Relaxed structures from a DFT study of gaseous Ir(PF3)4; name: tetrakis(trifluorophosphine)iridium

They can include metastable forms and fragments. An ion may have rearranged or come apart. Learned potentials proposed many of the starting structures.

The neutral form of Ir(PF3)4 (12 F, 1 Ir and 4 P atoms, doublet), relaxed in ωB97X-D3(BJ):
17
pbc="F F F"
Ir 0.02 -0.012 0.021
F -0.105 1.335 -2.92
P 0.213 0.003 -2.171
F 1.574 -0.309 -2.867
F -0.684 -0.959 -3.007
F 1.37 -2.933 0.374
P -0.004 -2.194 0.332
F -0.616 -2.777 1.644
F -0.72 -3.138 -0.684
F -1.864 2.053 1.692
P -1.607 0.543 1.396
F -1.637 0.022 2.866
F -3.06 0.133 1
F 2.655 1.843 -0.462
P 1.411 1.639 0.459
F 0.914 3.117 0.489
F 2.142 1.634 1.838

The cation of Ir(PF3)4 (12 F, 1 Ir and 4 P atoms, charge +1, singlet), relaxed in ωB97X-D3(BJ):
17
pbc="F F F"
Ir 0.01 -0.004 0.002
F 0.912 1.046 -2.919
P 0.89 -0.232 -2.063
F 2.342 -0.711 -2.191
F 0.161 -1.207 -3.003
F 0.339 -3.154 -0.66
P -0.646 -2.162 -0.018
F -0.867 -2.814 1.358
F -1.954 -2.517 -0.738
F -1.637 1.818 2.112
P -1.202 0.362 1.867
F -0.587 -0.005 3.224
F -2.556 -0.366 1.934
F 2.312 2.228 -0.506
P 0.968 2.028 0.214
F 0.178 3.254 -0.262
F 1.337 2.437 1.65

The anion of Ir(PF3)4 (12 F, 1 Ir and 4 P atoms, charge -1, singlet), relaxed in ωB97X-D3(BJ):
17
pbc="F F F"
Ir 0.002 -0.001 0.002
F -1.596 0.599 -2.807
P -0.274 0.019 -2.147
F 0.719 0.803 -3.105
F -0.265 -1.321 -2.997
F 1.667 -2.451 1.429
P 0.337 -2.035 0.67
F -0.643 -2.74 1.7
F 0.369 -3.25 -0.351
F -1.703 2.048 1.926
P -1.771 0.788 0.964
F -2.646 -0.097 1.949
F -3.005 1.32 0.119
F 2.536 2.002 -0.596
P 1.712 1.226 0.516
F 1.575 2.473 1.488
F 2.986 0.618 1.241
